Relaxed structures: IrGe4

One point defect at a time was put into IrGe4: Ir vacancy; Ir interstitial. The perfect cell has 30 atoms. Its lattice was held, and the atoms relaxed.

IrGe4 (C2/c), relaxed in r2SCAN:
{"group": "C2/c", "cell": {"a": 5.675, "b": 10.639, "c": 5.728, "beta": 90.0}, "sites": [["Ge", "8f", 0.1731, 0.3851, 0.9183], ["Ge", "8f", 0.1737, 0.1147, 0.5812], ["Ir", "4e", 0, 0.25, 0.25]]}

IrGe4 (C2/c), relaxed in PBEsol:
{"group": "C2/c", "cell": {"a": 5.707, "b": 10.516, "c": 5.691, "beta": 90.0}, "sites": [["Ge", "8f", 0.17, 0.1158, 0.583], ["Ge", "8f", 0.1703, 0.3844, 0.9175], ["Ir", "4e", 0, 0.2499, 0.25]]}

IrGe4 (C2/c), relaxed in r2SCAN+SOC:
{"group": "C2/c", "cell": {"a": 5.684, "b": 10.616, "c": 5.728, "beta": 90.0}, "sites": [["Ge", "8f", 0.173, 0.3849, 0.9178], ["Ge", "8f", 0.1734, 0.1149, 0.5817], ["Ir", "4e", 0, 0.25, 0.25]]}

A neutral Ir vacancy in IrGe4 (C2/c), 30-atom cell, relaxed in r2SCAN:
{"group": "C2", "cell": {"a": 12.785, "b": 10.639, "c": 8.064, "beta": 108.91}, "sites": [["Ge", "4c", 0.0016, 0.5397, 0.3265], ["Ge", "4c", 0.0041, 0.7964, 0.1636], ["Ge", "4c", 0.0206, 0.024, 0.2669], ["Ge", "4c", 0.0225, 0.3045, 0.7458], ["Ge", "4c", 0.1107, 0.5378, 0.0548], ["Ge", "4c", 0.1124, 0.7947, 0.5531], ["Ge", "4c", 0.1456, 0.0304, 0.5922], ["Ge", "4c", 0.1498, 0.2979, 0.5506], ["Ge", "4c", 0.1656, 0.3112, 0.1065], ["Ge", "4c", 0.1688, 0.0301, 0.0755], ["Ge", "4c", 0.2112, 0.5287, 0.5986], ["Ge", "4c", 0.2176, 0.8007, 0.1056], ["Ir", "2a", 0, 0.1685, 0], ["Ir", "4c", 0.1654, 0.6699, 0.8321], ["Ir", "4c", 0.1758, 0.6665, 0.3339]]}

A neutral Ir vacancy in IrGe4 (C2/c), 30-atom cell, relaxed in PBEsol:
{"group": "C2", "cell": {"a": 12.732, "b": 10.516, "c": 8.059, "beta": 108.29}, "sites": [["Ge", "4c", 0.0025, 0.2047, 0.836], ["Ge", "4c", 0.0041, 0.4624, 0.6662], ["Ge", "4c", 0.0391, 0.6978, 0.7781], ["Ge", "4c", 0.0437, 0.9651, 0.2575], ["Ge", "4c", 0.112, 0.2013, 0.5552], ["Ge", "4c", 0.1121, 0.4642, 0.0524], ["Ge", "4c", 0.1584, 0.6964, 0.1583], ["Ge", "4c", 0.1601, 0.9718, 0.0113], ["Ge", "4c", 0.1663, 0.9707, 0.6566], ["Ge", "4c", 0.168, 0.6979, 0.5153], ["Ge", "4c", 0.2215, 0.4668, 0.6057], ["Ge", "4c", 0.2265, 0.2008, 0.1105], ["Ir", "2b", 0, 0.8338, 0.5], ["Ir", "4c", 0.166, 0.3337, 0.3298], ["Ir", "4c", 0.1748, 0.3331, 0.835]]}

A neutral Ir interstitial in IrGe4 (C2/c), 30-atom cell, relaxed in r2SCAN:
{"group": "C2", "cell": {"a": 12.785, "b": 10.639, "c": 8.064, "beta": 108.91}, "sites": [["Ge", "4c", 0.0008, 0.1502, 0.8442], ["Ge", "4c", 0.0029, 0.8587, 0.7798], ["Ge", "4c", 0.0207, 0.3739, 0.2585], ["Ge", "4c", 0.0646, 0.6356, 0.7839], ["Ge", "4c", 0.1099, 0.154, 0.5568], ["Ge", "4c", 0.1641, 0.8703, 0.0875], ["Ge", "4c", 0.1669, 0.6404, 0.1735], ["Ge", "4c", 0.1674, 0.3817, 0.6006], ["Ge", "4c", 0.1682, 0.6431, 0.4903], ["Ge", "4c", 0.172, 0.3727, 0.081], ["Ge", "4c", 0.1952, 0.8663, 0.5917], ["Ge", "4c", 0.2245, 0.1399, 0.1127], ["Ir", "2a", 0, 0.5152, 0], ["Ir", "2b", 0, 0.5189, 0.5], ["Ir", "2b", 0, 0.949, 0.5], ["Ir", "4c", 0.1605, 0.0231, 0.3346], ["Ir", "4c", 0.1615, 0.022, 0.8295]]}

A neutral Ir interstitial in IrGe4 (C2/c), 30-atom cell, relaxed in PBEsol:
{"group": "C2", "cell": {"a": 12.732, "b": 10.516, "c": 8.059, "beta": 108.29}, "sites": [["Ge", "4c", 0.0003, 0.8436, 0.2454], ["Ge", "4c", 0.0008, 0.1433, 0.6643], ["Ge", "4c", 0.0595, 0.3682, 0.7809], ["Ge", "4c", 0.0679, 0.6201, 0.2858], ["Ge", "4c", 0.1312, 0.152, 0.0665], ["Ge", "4c", 0.1329, 0.8623, 0.5687], ["Ge", "4c", 0.1643, 0.6292, 0.6697], ["Ge", "4c", 0.1654, 0.381, 0.1689], ["Ge", "4c", 0.1655, 0.6386, 0.9964], ["Ge", "4c", 0.1678, 0.3684, 0.5103], ["Ge", "4c", 0.2109, 0.8668, 0.102], ["Ge", "4c", 0.2175, 0.1356, 0.6059], ["Ir", "2a", 0, 0.5066, 0], ["Ir", "2a", 0, 0.9703, 0], ["Ir", "2b", 0, 0.5007, 0.5], ["Ir", "4c", 0.1628, 0.0052, 0.3288], ["Ir", "4c", 0.1642, 0.0078, 0.8338]]}

A neutral Ir interstitial in IrGe4 (C2/c), 30-atom cell, relaxed in r2SCAN+SOC:
{"group": "C2", "cell": {"a": 12.789, "b": 10.616, "c": 8.07, "beta": 108.84}, "sites": [["Ge", "4c", 0.0006, 0.1501, 0.8443], ["Ge", "4c", 0.0028, 0.8586, 0.7794], ["Ge", "4c", 0.0211, 0.374, 0.259], ["Ge", "4c", 0.0649, 0.6354, 0.7842], ["Ge", "4c", 0.1102, 0.1543, 0.557], ["Ge", "4c", 0.1641, 0.8703, 0.0875], ["Ge", "4c", 0.1669, 0.6401, 0.1736], ["Ge", "4c", 0.1673, 0.3821, 0.602], ["Ge", "4c", 0.1682, 0.6429, 0.49], ["Ge", "4c", 0.172, 0.3729, 0.0806], ["Ge", "4c", 0.1952, 0.8664, 0.5917], ["Ge", "4c", 0.2243, 0.1399, 0.1125], ["Ir", "2a", 0, 0.5149, 0], ["Ir", "2b", 0, 0.519, 0.5], ["Ir", "2b", 0, 0.9495, 0.5], ["Ir", "4c", 0.1605, 0.0229, 0.3347], ["Ir", "4c", 0.1612, 0.0217, 0.8292]]}
